Relaxed structures from a DFT study of N on C's site at the 30° Shockley partial in C (Fd-3m)

They can include metastable forms and reference structures, such as a clean host or a free molecule. Learned potentials proposed many of the starting structures, and made any amorphous part.

The host after the guest has left (C576), relaxed in r2SCAN:
576
Lattice="13.4648 -12.3769 0.6472 12.7765 12.3769 -0.4994 0 0 10.0687" pbc="T T T"
C 7.856 5.919 -0.176
C 10.813 3.852 -0.056
C 16.621 4.381 -0.077
C 12.256 5.909 -0.053
C 16.611 5.913 -0.086
C 9.328 6.431 -0.109
C 18.055 6.432 -0.129
C 9.34 7.983 -0.09
C 9.402 1.783 -0.023
C 13.777 1.8 0.011
C 10.849 2.31 -0.017
C 15.212 2.32 -0.012
C 15.181 3.859 -0.044
C 12.267 4.367 -0.044
C 13.711 6.421 -0.049
C 13.718 7.961 -0.034
C 10.816 8.487 -0.041
C 15.169 8.47 -0.043
C 10.854 10.031 0.01
C 15.192 10.009 -0.006
C 12.328 10.545 0.034
C 8.116 -0.292 0.134
C 12.399 -0.262 0.085
C 9.508 0.237 0.076
C 8.142 -1.854 0.206
C 18.381 -4.36 0.308
C 6.736 -3.942 0.312
C 6.734 -2.455 0.303
C 5.28 -4.429 0.374
C 19.854 -3.829 0.379
C 19.854 -2.253 0.362
C 3.85 -1.86 0.469
C 21.375 -1.77 0.606
C 3.883 -0.282 0.561
C 2.502 0.25 0.625
C 2.627 1.815 0.743
C 25.876 -0.264 0.764
C 24.458 0.266 0.801
C 4.129 2.317 0.805
C 21.503 -0.218 0.871
C 4.161 3.863 0.865
C 21.667 2.388 0.993
C 21.682 3.912 1.008
C 5.643 4.359 0.978
C 7.121 6.446 1.045
C 20.231 1.904 1.115
C 8.607 3.843 1.14
C 18.788 4.411 1.11
C 18.783 5.931 1.106
C 6.025 -0.437 1.202
C 7.182 1.745 1.155
C 15.95 1.81 1.248
C 8.638 2.295 1.188
C 17.378 2.34 1.201
C 13.003 3.854 1.224
C 17.352 3.877 1.17
C 10.07 4.365 1.179
C 14.45 4.37 1.214
C 10.062 5.914 1.169
C 14.438 5.907 1.205
C 11.526 6.425 1.2
C 15.885 6.421 1.185
C 11.537 7.969 1.219
C 15.889 7.954 1.195
C 13 8.479 1.236
C 14.58 -0.257 1.332
C 18.893 -0.208 1.314
C 11.659 0.251 1.333
C 16.011 0.267 1.305
C 11.594 1.795 1.267
C 13.037 2.313 1.258
C 13.034 10.023 1.279
C 14.491 10.537 1.28
C 11.748 -10.542 1.386
C 13.205 -10.028 1.387
C 13.239 -8.485 1.43
C 14.702 -7.974 1.447
C 13.236 -3.859 1.441
C 13.202 -2.318 1.408
C 10.289 -1.815 1.418
C 14.645 -1.8 1.399
C 10.228 -0.272 1.361
C 7.346 0.203 1.352
C 10.35 -7.959 1.471
C 10.354 -6.427 1.481
C 14.713 -6.43 1.466
C 11.801 -5.913 1.461
C 16.177 -5.919 1.497
C 11.789 -4.375 1.451
C 16.169 -4.371 1.486
C 8.887 -3.882 1.496
C 17.632 -3.848 1.526
C 8.861 -2.345 1.464
C 17.6 -2.3 1.478
C 19.057 -1.75 1.51
C 20.214 0.431 1.464
C 19.118 -6.451 1.62
C 7.456 -5.936 1.56
C 7.451 -4.417 1.556
C 6.008 -1.909 1.55
C 20.596 -4.364 1.687
C 4.557 -3.917 1.657
C 4.572 -2.393 1.672
C 22.078 -3.869 1.801
C 4.736 0.213 1.795
C 22.11 -2.322 1.861
C 23.612 -1.82 1.923
C 1.782 -0.272 1.865
C 0.363 0.258 1.901
C 23.737 -0.256 2.041
C 22.356 0.277 2.105
C 4.864 1.765 2.06
C 22.389 1.855 2.197
C 6.385 2.247 2.304
C 6.384 3.824 2.287
C 20.959 4.424 2.292
C 7.856 5.919 2.342
C 19.505 2.45 2.363
C 19.503 3.937 2.354
C 7.858 4.355 2.358
C 16.624 4.38 2.44
C 16.612 5.913 2.431
C 9.327 6.431 2.409
C 18.057 6.431 2.389
C 9.339 7.985 2.428
C 18.123 0.287 2.532
C 9.394 1.782 2.497
C 13.78 1.8 2.528
C 18.097 1.848 2.46
C 10.846 2.308 2.502
C 15.215 2.319 2.505
C 10.812 3.851 2.461
C 15.183 3.859 2.472
C 12.267 4.367 2.473
C 12.256 5.909 2.464
C 13.711 6.422 2.468
C 13.72 7.963 2.483
C 10.814 8.488 2.478
C 15.174 8.473 2.473
C 10.851 10.032 2.529
C 15.204 10.014 2.508
C 13.911 -10.551 2.632
C 12.406 -0.261 2.601
C 16.731 -0.243 2.589
C 9.469 0.239 2.607
C 13.839 0.257 2.581
C 12.324 10.546 2.554
C 11.047 -10.015 2.672
C 15.385 -10.036 2.656
C 11.07 -8.475 2.709
C 15.423 -8.493 2.707
C 12.521 -7.966 2.7
C 12.528 -6.426 2.715
C 13.983 -5.914 2.719
C 9.618 -4.387 2.742
C 13.972 -4.373 2.71
C 11.057 -3.865 2.71
C 15.426 -3.857 2.722
C 11.027 -2.325 2.678
C 15.39 -2.315 2.683
C 8.119 -1.835 2.728
C 12.462 -1.805 2.655
C 16.837 -1.788 2.689
C 8.025 -0.301 2.662
C 16.899 -7.989 2.756
C 8.184 -6.437 2.794
C 16.911 -6.436 2.775
C 9.628 -5.918 2.752
C 18.383 -5.924 2.841
C 18.382 -4.361 2.825
C 6.717 -3.899 2.833
C 6.701 -2.354 2.824
C 5.277 -4.42 2.892
C 19.858 -3.832 2.895
C 19.861 -2.264 2.875
C 3.885 -1.859 2.983
C 21.397 -1.78 3.111
C 3.988 -0.302 3.066
C 2.549 0.245 3.124
C 20.27 0.428 3.175
C 25.866 -0.263 3.293
C 21.582 -0.224 3.322
C 24.446 0.267 3.329
C 2.639 1.81 3.255
C 4.134 2.309 3.318
C 4.164 3.86 3.379
C 20.256 1.901 3.539
C 21.677 2.395 3.492
C 21.686 3.915 3.52
C 5.645 4.357 3.494
C 18.788 4.412 3.637
C 18.782 5.931 3.631
C 7.121 6.446 3.563
C 7.16 1.738 3.683
C 8.631 2.289 3.707
C 17.376 2.34 3.724
C 8.603 3.84 3.658
C 13.004 3.854 3.741
C 17.352 3.877 3.693
C 10.069 4.363 3.697
C 14.45 4.37 3.731
C 10.061 5.912 3.686
C 14.437 5.907 3.722
C 11.526 6.424 3.717
C 15.884 6.42 3.702
C 11.538 7.968 3.735
C 15.887 7.952 3.713
C 18.969 -0.206 3.764
C 11.663 0.251 3.842
C 16.004 0.265 3.832
C 11.596 1.795 3.782
C 15.949 1.81 3.771
C 13.038 2.313 3.774
C 13.001 8.479 3.752
C 13.036 10.022 3.793
C 14.494 10.537 3.793
C 11.745 -10.542 3.907
C 13.203 -10.027 3.907
C 13.238 -8.484 3.948
C 13.201 -2.318 3.926
C 10.29 -1.815 3.929
C 14.643 -1.8 3.918
C 10.235 -0.271 3.868
C 14.576 -0.257 3.858
C 7.27 0.201 3.936
C 10.352 -7.957 3.987
C 14.701 -7.973 3.965
C 10.355 -6.426 3.998
C 14.713 -6.429 3.983
C 11.802 -5.912 3.978
C 16.178 -5.917 4.014
C 11.789 -4.375 3.969
C 16.17 -4.369 4.003
C 8.887 -3.883 4.007
C 13.235 -3.859 3.959
C 17.636 -3.845 4.042
C 8.863 -2.345 3.976
C 17.608 -2.294 3.993
C 19.079 -1.743 4.018
C 19.118 -6.452 4.137
C 7.457 -5.936 4.069
C 7.451 -4.417 4.063
C 20.594 -4.363 4.206
C 4.553 -3.92 4.18
C 4.561 -2.401 4.208
C 5.983 -1.906 4.161
C 22.075 -3.866 4.321
C 22.105 -2.314 4.383
C 23.6 -1.815 4.446
C 1.793 -0.272 4.371
C 4.657 0.219 4.378
C 0.373 0.258 4.408
C 5.969 -0.434 4.525
C 23.69 -0.251 4.576
C 22.251 0.297 4.635
C 4.842 1.774 4.589
C 22.354 1.854 4.717
C 6.378 2.259 4.825
C 6.381 3.827 4.805
C 20.962 4.415 4.808
C 19.538 2.349 4.876
C 19.522 3.894 4.867
C 7.857 4.356 4.875
C 7.856 5.919 4.859
C 16.611 5.913 4.948
C 9.328 6.431 4.925
C 18.055 6.432 4.906
C 9.34 7.983 4.944
C 18.214 0.296 5.038
C 9.402 1.783 5.011
C 13.777 1.8 5.046
C 18.12 1.83 4.972
C 10.849 2.31 5.017
C 15.212 2.32 5.022
C 10.813 3.852 4.978
C 15.181 3.859 4.99
C 12.267 4.367 4.99
C 16.621 4.381 4.958
C 12.256 5.909 4.981
C 13.711 6.421 4.985
C 13.718 7.961 5
C 10.816 8.487 4.994
C 15.169 8.47 4.991
C 10.854 10.031 5.044
C 15.192 10.009 5.028
C 13.916 -10.551 5.146
C 12.399 -0.262 5.119
C 16.77 -0.245 5.093
C 9.508 0.237 5.111
C 13.832 0.256 5.099
C 12.328 10.545 5.068
C 11.035 -10.02 5.192
C 15.388 -10.037 5.171
C 11.065 -8.478 5.227
C 15.425 -8.493 5.222
C 12.519 -7.968 5.217
C 12.528 -6.427 5.232
C 13.983 -5.914 5.236
C 13.972 -4.372 5.227
C 11.056 -3.864 5.228
C 15.427 -3.856 5.239
C 11.024 -2.325 5.195
C 15.393 -2.313 5.198
C 8.142 -1.854 5.24
C 12.459 -1.805 5.172
C 16.845 -1.787 5.203
C 8.116 -0.292 5.168
C 16.9 -7.99 5.272
C 8.182 -6.436 5.312
C 16.912 -6.437 5.291
C 9.627 -5.918 5.27
C 9.615 -4.386 5.26
C 18.381 -4.36 5.342
C 6.736 -3.942 5.346
C 6.734 -2.455 5.338
C 18.383 -5.925 5.358
C 5.28 -4.429 5.408
C 19.854 -3.829 5.413
C 19.854 -2.253 5.396
C 3.85 -1.86 5.503
C 21.375 -1.77 5.64
C 3.883 -0.282 5.595
C 2.502 0.25 5.659
C 25.876 -0.264 5.799
C 24.458 0.266 5.835
C 2.627 1.815 5.778
C 4.129 2.317 5.84
C 21.503 -0.218 5.905
C 4.161 3.863 5.899
C 21.667 2.388 6.028
C 21.682 3.912 6.043
C 5.643 4.359 6.013
C 20.231 1.904 6.15
C 18.788 4.411 6.144
C 18.783 5.931 6.14
C 7.121 6.446 6.08
C 6.025 -0.437 6.236
C 7.182 1.745 6.19
C 8.638 2.295 6.222
C 17.378 2.34 6.236
C 8.607 3.843 6.174
C 17.352 3.877 6.204
C 10.07 4.365 6.214
C 14.45 4.37 6.249
C 10.062 5.914 6.203
C 14.438 5.907 6.239
C 11.526 6.425 6.234
C 15.885 6.421 6.22
C 15.889 7.954 6.229
C 18.893 -0.208 6.348
C 16.011 0.267 6.339
C 11.594 1.795 6.301
C 15.95 1.81 6.282
C 13.037 2.313 6.292
C 13.003 3.854 6.259
C 11.537 7.969 6.253
C 13 8.479 6.27
C 13.034 10.023 6.313
C 14.491 10.537 6.315
C 11.748 -10.542 6.42
C 13.205 -10.028 6.422
C 13.202 -2.318 6.442
C 14.645 -1.8 6.433
C 10.228 -0.272 6.395
C 14.58 -0.257 6.366
C 7.346 0.203 6.386
C 11.659 0.251 6.368
C 13.239 -8.485 6.465
C 10.35 -7.959 6.505
C 14.702 -7.974 6.482
C 10.354 -6.427 6.515
C 14.713 -6.43 6.5
C 11.801 -5.913 6.495
C 16.177 -5.919 6.531
C 11.789 -4.375 6.486
C 16.169 -4.371 6.521
C 8.887 -3.882 6.53
C 13.236 -3.859 6.476
C 8.861 -2.345 6.499
C 17.6 -2.3 6.512
C 10.289 -1.815 6.452
C 19.056 -1.75 6.545
C 20.214 0.431 6.498
C 7.456 -5.936 6.594
C 7.451 -4.417 6.59
C 17.632 -3.848 6.56
C 6.008 -1.909 6.585
C 19.118 -6.451 6.655
C 20.596 -4.364 6.722
C 4.557 -3.917 6.692
C 4.572 -2.393 6.707
C 22.078 -3.869 6.835
C 4.736 0.213 6.829
C 22.11 -2.322 6.895
C 1.782 -0.272 6.899
C 0.363 0.258 6.936
C 23.612 -1.82 6.957
C 23.737 -0.256 7.075
C 22.356 0.277 7.139
C 4.864 1.765 7.094
C 22.389 1.855 7.232
C 6.385 2.247 7.339
C 6.384 3.824 7.321
C 20.959 4.424 7.326
C 19.505 2.45 7.397
C 19.503 3.937 7.388
C 7.858 4.355 7.392
C 7.856 5.919 7.376
C 9.327 6.431 7.443
C 18.057 6.431 7.423
C 9.394 1.782 7.531
C 18.097 1.849 7.494
C 10.846 2.308 7.536
C 15.215 2.319 7.539
C 10.812 3.851 7.495
C 15.183 3.859 7.507
C 12.267 4.367 7.507
C 16.624 4.38 7.475
C 12.256 5.909 7.498
C 16.612 5.913 7.465
C 13.711 6.422 7.502
C 9.339 7.985 7.463
C 13.72 7.963 7.517
C 10.815 8.488 7.513
C 15.174 8.473 7.508
C 15.204 10.014 7.543
C 12.406 -0.261 7.635
C 16.73 -0.243 7.624
C 9.469 0.239 7.641
C 13.839 0.257 7.615
C 18.123 0.287 7.566
C 13.78 1.8 7.562
C 10.851 10.032 7.564
C 12.324 10.546 7.589
C 13.911 -10.551 7.666
C 11.047 -10.015 7.707
C 15.385 -10.036 7.691
C 11.07 -8.475 7.743
C 15.423 -8.493 7.741
C 12.521 -7.966 7.734
C 12.528 -6.426 7.749
C 13.972 -4.373 7.744
C 11.057 -3.865 7.745
C 11.027 -2.325 7.712
C 15.39 -2.315 7.717
C 12.462 -1.805 7.689
C 16.836 -1.788 7.723
C 8.025 -0.301 7.696
C 16.899 -7.989 7.79
C 8.184 -6.437 7.829
C 16.911 -6.436 7.809
C 9.628 -5.918 7.787
C 13.983 -5.914 7.753
C 9.618 -4.387 7.777
C 15.426 -3.857 7.756
C 8.119 -1.835 7.762
C 18.383 -5.924 7.876
C 5.277 -4.42 7.926
C 18.382 -4.361 7.859
C 6.717 -3.899 7.868
C 19.858 -3.832 7.929
C 6.701 -2.354 7.859
C 19.861 -2.264 7.91
C 3.885 -1.859 8.017
C 21.397 -1.78 8.146
C 3.988 -0.302 8.1
C 2.549 0.245 8.159
C 20.27 0.429 8.209
C 25.866 -0.263 8.327
C 2.639 1.81 8.289
C 21.582 -0.224 8.356
C 24.446 0.267 8.364
C 4.134 2.309 8.352
C 4.164 3.86 8.413
C 21.678 2.395 8.526
C 5.645 4.357 8.528
C 20.256 1.901 8.573
C 21.687 3.915 8.555
C 7.121 6.446 8.598
C 7.16 1.738 8.717
C 8.631 2.289 8.741
C 8.603 3.84 8.692
C 17.352 3.877 8.727
C 10.069 4.363 8.731
C 18.788 4.412 8.671
C 10.061 5.912 8.72
C 18.782 5.931 8.665
C 15.884 6.42 8.737
C 15.887 7.952 8.748
C 18.969 -0.206 8.798
C 11.596 1.795 8.816
C 15.949 1.81 8.805
C 13.038 2.313 8.809
C 17.376 2.34 8.758
C 13.004 3.854 8.775
C 14.45 4.37 8.765
C 14.437 5.907 8.756
C 11.526 6.424 8.751
C 11.538 7.968 8.77
C 13.001 8.479 8.786
C 13.036 10.022 8.827
C 14.494 10.537 8.828
C 11.745 -10.542 8.941
C 13.203 -10.027 8.942
C 10.235 -0.271 8.902
C 14.576 -0.257 8.892
C 11.663 0.251 8.877
C 16.004 0.265 8.866
C 13.238 -8.484 8.983
C 10.352 -7.957 9.021
C 14.701 -7.973 8.999
C 10.355 -6.426 9.032
C 14.713 -6.429 9.018
C 11.802 -5.912 9.013
C 16.178 -5.917 9.049
C 11.789 -4.375 9.003
C 16.17 -4.369 9.038
C 8.887 -3.883 9.041
C 13.235 -3.859 8.993
C 8.863 -2.345 9.01
C 13.201 -2.318 8.96
C 17.608 -2.294 9.027
C 10.29 -1.815 8.964
C 14.643 -1.8 8.953
C 7.27 0.201 8.971
C 7.457 -5.936 9.104
C 7.451 -4.417 9.097
C 17.636 -3.845 9.077
C 19.079 -1.743 9.052
C 19.118 -6.452 9.171
C 20.594 -4.363 9.24
C 4.553 -3.92 9.214
C 4.561 -2.401 9.243
C 5.983 -1.906 9.195
C 22.075 -3.866 9.356
C 22.105 -2.314 9.417
C 1.793 -0.272 9.405
C 4.657 0.219 9.413
C 0.373 0.258 9.442
C 23.6 -1.815 9.48
C 5.969 -0.434 9.559
C 23.69 -0.251 9.61
C 4.842 1.774 9.623
C 22.251 0.297 9.669
C 22.354 1.854 9.751
C 6.381 3.827 9.84
C 20.962 4.415 9.842
C 6.378 2.259 9.859
C 19.538 2.349 9.91
C 19.522 3.894 9.901
C 7.857 4.356 9.909
C 18.12 1.83 10.006
C 16.77 -0.245 10.127
C 13.832 0.256 10.134
C 18.214 0.296 10.073
C 13.916 -10.551 10.18
C 11.035 -10.02 10.226
C 15.388 -10.037 10.205
C 11.024 -2.325 10.23
C 15.393 -2.313 10.233
C 12.459 -1.805 10.207
C 16.845 -1.787 10.238
C 11.065 -8.478 10.261
C 15.425 -8.493 10.256
C 12.519 -7.968 10.252
C 16.9 -7.99 10.306
C 8.182 -6.436 10.346
C 12.528 -6.427 10.266
C 16.912 -6.437 10.325
C 9.627 -5.918 10.304
C 13.983 -5.914 10.27
C 9.615 -4.386 10.294
C 13.972 -4.372 10.261
C 11.056 -3.864 10.262
C 15.427 -3.856 10.273
C 18.383 -5.925 10.393
